Relaxed point defects in Pd3Ta3Te14 (P21/m)

Each is one defect in a periodic cell, named by the atoms that it adds and removes. Nearby atoms may have rearranged, and its site needn't be the most stable one. Unless it was free, the lattice is the bulk crystal's, which may come from another functional.

One Pd vacancy (Pd17Ta18Te84), relaxed in r2SCAN+rVV10:
119
Lattice="0 -11.3302 0 -14.4148 0 -0.2182 20.1648 0 -19.7956" pbc="T T T"
Pd 9.242 -8.501 -19.562
Te 18.457 -8.476 -19.641
Pd 9.242 -4.721 -19.562
Te 18.536 -4.721 -19.621
Te 18.457 -0.966 -19.641
Pd 9.242 -0.94 -19.562
Te 11.094 -10.386 -19.007
Te 11.089 -6.612 -19.017
Te 11.089 -2.83 -19.017
Te 16.235 -10.386 -17.551
Te 16.255 -6.603 -17.605
Te 16.255 -2.839 -17.605
Te 12.962 -8.499 -17.108
Te 12.961 -4.721 -17.114
Te 12.962 -0.943 -17.108
Te 5.749 -10.386 -17.026
Ta 3.745 -8.505 -16.953
Ta 3.745 -0.937 -16.953
Te 5.754 -6.611 -16.943
Ta 3.751 -4.721 -16.948
Te 5.754 -2.831 -16.943
Te 9.066 -8.498 -16.841
Te 9.067 -4.721 -16.845
Te 9.066 -0.944 -16.841
Ta 11.078 -10.386 -16.101
Ta 11.079 -6.608 -16.107
Ta 11.079 -2.834 -16.107
Pd 4.467 -10.386 -14.578
Te 2.517 -8.505 -14.595
Te 2.46 -4.721 -14.638
Te 2.517 -0.936 -14.595
Pd 4.463 -6.584 -14.526
Pd 4.463 -2.858 -14.526
Te 13.437 -10.386 -14.345
Te 13.438 -6.612 -14.346
Te 13.438 -2.83 -14.346
Te 10.468 -8.494 -14.054
Te 10.468 -0.948 -14.054
Te 10.468 -4.721 -14.05
Te 6.217 -8.517 -13.708
Te 6.338 -4.721 -13.66
Te 6.217 -0.924 -13.708
Pd 12.721 -8.498 -12.569
Pd 12.729 -4.721 -12.572
Pd 12.721 -0.944 -12.569
Te 7.883 -10.386 -11.81
Te 4.072 -6.593 -11.731
Te 4.072 -2.849 -11.731
Te 4.022 -10.386 -11.63
Te 7.981 -6.633 -11.585
Te 7.981 -2.809 -11.585
Te 0.54 -8.497 -11.172
Te 0.547 -4.721 -11.177
Te 0.54 -0.945 -11.172
Te -2.512 -10.386 -11.043
Te -2.495 -6.606 -11.044
Te -2.495 -2.836 -11.044
Ta 5.971 -8.506 -10.815
Ta 6.005 -4.721 -10.781
Ta 5.971 -0.936 -10.815
Ta -0.249 -10.386 -9.194
Ta -0.243 -6.606 -9.194
Ta -0.243 -2.836 -9.194
Te 8.236 -8.53 -9.017
Te 8.236 -0.912 -9.017
Te 5.136 -10.386 -8.893
Te 8.209 -4.721 -8.855
Te 5.179 -6.622 -8.834
Te 5.179 -2.819 -8.834
Te -2.19 -8.496 -8.29
Te 1.684 -8.498 -8.284
Te -2.186 -4.721 -8.287
Te 1.694 -4.721 -8.286
Te -2.19 -0.946 -8.29
Te 1.684 -0.944 -8.284
Pd -6.984 -6.717 -7.447
Pd -6.984 -2.725 -7.447
Te -0.513 -10.386 -6.312
Te -0.508 -6.608 -6.31
Te -0.508 -2.834 -6.31
Te -4.682 -10.386 -5.962
Te -4.709 -6.631 -5.98
Te -4.709 -2.811 -5.98
Te -7.678 -4.721 -5.8
Te -7.662 -8.545 -5.626
Te -7.662 -0.897 -5.626
Pd 1.29 -8.497 -5.49
Pd 1.298 -4.721 -5.491
Pd 1.29 -0.945 -5.49
Te 3.263 -10.386 -5.401
Te 3.277 -6.615 -5.393
Te 3.277 -2.827 -5.393
Ta -5.354 -4.721 -3.965
Ta -5.305 -8.527 -3.928
Ta -5.305 -0.914 -3.928
Te -3.311 -10.386 -3.179
Te -3.337 -6.594 -3.191
Te -3.337 -2.848 -3.191
Ta 1.993 -10.386 -3.079
Te -0.008 -8.492 -3.064
Te -7.266 -6.64 -3.057
Ta 2.004 -6.609 -3.072
Te -0.002 -4.721 -3.062
Te -7.266 -2.802 -3.057
Ta 2.004 -2.833 -3.072
Te -0.008 -0.95 -3.064
Te -7.169 -10.386 -2.827
Te -10.509 -8.504 -2.421
Te -10.502 -4.721 -2.418
Te -10.509 -0.938 -2.421
Te -5.419 -4.721 -1.051
Te -5.312 -8.492 -1.019
Te -5.312 -0.95 -1.019
Pd -3.498 -6.565 -0.469
Pd -3.498 -2.877 -0.469
Te -12.743 -10.386 -0.41
Pd -3.499 -10.386 -0.45
Te -12.738 -6.612 -0.397
Te -12.738 -2.83 -0.397

One Te vacancy (Pd18Ta18Te83), relaxed in r2SCAN+rVV10:
119
Lattice="0 -11.3302 0 -14.4148 0 -0.2182 20.1648 0 -19.7956" pbc="T T T"
Te 18.475 -8.5 -19.624
Te 18.476 -4.721 -19.625
Te 18.475 -0.942 -19.624
Pd 9.202 -8.492 -19.543
Pd 9.193 -4.721 -19.536
Pd 9.202 -0.95 -19.543
Te 11.046 -10.386 -18.991
Te 11.051 -6.607 -18.988
Te 11.051 -2.835 -18.988
Te 16.226 -10.386 -17.613
Te 16.222 -6.608 -17.611
Te 16.222 -2.833 -17.611
Te 12.921 -8.499 -17.098
Te 12.934 -4.721 -17.074
Te 12.921 -0.943 -17.098
Te 5.72 -10.386 -16.959
Te 5.721 -6.609 -16.961
Te 5.721 -2.833 -16.961
Ta 3.714 -8.495 -16.949
Ta 3.714 -4.721 -16.949
Ta 3.714 -0.947 -16.949
Te 9.029 -8.496 -16.832
Te 9.028 -4.721 -16.807
Te 9.029 -0.946 -16.832
Ta 11.04 -10.386 -16.084
Ta 11.046 -6.611 -16.081
Ta 11.046 -2.831 -16.081
Te 2.446 -8.497 -14.622
Te 2.445 -4.721 -14.623
Te 2.446 -0.945 -14.622
Pd 4.425 -10.386 -14.528
Pd 4.423 -6.609 -14.528
Pd 4.423 -2.833 -14.528
Te 13.409 -10.386 -14.345
Te 13.406 -6.615 -14.32
Te 13.406 -2.826 -14.32
Te 10.452 -8.5 -14.018
Te 10.456 -4.721 -14.028
Te 10.452 -0.942 -14.018
Te 6.226 -8.497 -13.717
Te 6.223 -4.721 -13.714
Te 6.226 -0.945 -13.717
Pd 12.698 -8.515 -12.533
Pd 12.707 -4.721 -12.54
Pd 12.698 -0.927 -12.533
Te 7.922 -10.386 -11.767
Te 7.923 -6.609 -11.761
Te 7.923 -2.833 -11.761
Te 4.046 -10.386 -11.727
Te 4.045 -6.609 -11.719
Te 4.045 -2.832 -11.719
Te 0.497 -8.5 -11.188
Te 0.533 -4.721 -11.163
Te 0.497 -0.942 -11.188
Te -2.503 -10.386 -10.965
Te -2.484 -6.603 -11.012
Te -2.484 -2.838 -11.012
Ta 5.992 -8.498 -10.832
Ta 5.99 -4.721 -10.829
Ta 5.992 -0.943 -10.832
Ta -0.23 -10.386 -9.174
Ta -0.23 -6.611 -9.17
Ta -0.23 -2.831 -9.17
Te 8.28 -8.505 -9.014
Te 8.278 -4.721 -9.012
Te 8.28 -0.937 -9.014
Te 5.22 -10.386 -8.848
Te 5.23 -6.612 -8.843
Te 5.23 -2.83 -8.843
Te 1.653 -8.558 -8.165
Te -2.106 -8.537 -8.17
Te -2.158 -4.721 -8.247
Te 1.71 -4.721 -8.248
Te -2.106 -0.905 -8.17
Te 1.653 -0.884 -8.165
Pd -6.942 -10.386 -7.479
Pd -6.925 -6.615 -7.484
Pd -6.925 -2.827 -7.484
Te -0.425 -6.692 -6.287
Te -0.425 -2.75 -6.287
Te -4.698 -10.386 -5.976
Te -4.682 -6.609 -5.978
Te -4.682 -2.833 -5.978
Te -7.655 -8.494 -5.707
Te -7.622 -4.721 -5.718
Te -7.655 -0.947 -5.707
Pd 1.361 -4.721 -5.487
Te 3.313 -10.386 -5.391
Pd 1.459 -8.432 -5.413
Pd 1.459 -1.01 -5.413
Te 3.419 -6.542 -5.346
Te 3.419 -2.9 -5.346
Ta -5.312 -8.492 -3.93
Ta -5.302 -4.721 -3.93
Ta -5.312 -0.95 -3.93
Te -3.301 -10.386 -3.189
Te 0.001 -8.521 -3.154
Te -3.3 -6.61 -3.175
Te -3.3 -2.832 -3.175
Te 0.001 -0.921 -3.154
Ta 2.004 -10.386 -3.101
Ta 2.034 -6.622 -3.084
Te 0.03 -4.721 -3.109
Ta 2.034 -2.82 -3.084
Te -7.201 -10.386 -2.942
Te -7.202 -6.606 -2.941
Te -7.202 -2.836 -2.941
Te -10.496 -8.502 -2.39
Te -10.503 -4.721 -2.385
Te -10.496 -0.94 -2.39
Te -5.347 -8.498 -1.025
Te -5.348 -4.721 -1.024
Te -5.347 -0.943 -1.025
Pd -3.503 -10.386 -0.467
Pd -3.502 -6.609 -0.464
Pd -3.502 -2.832 -0.464
Te -12.77 -10.386 -0.413
Te -12.778 -6.61 -0.41
Te -12.778 -2.832 -0.41
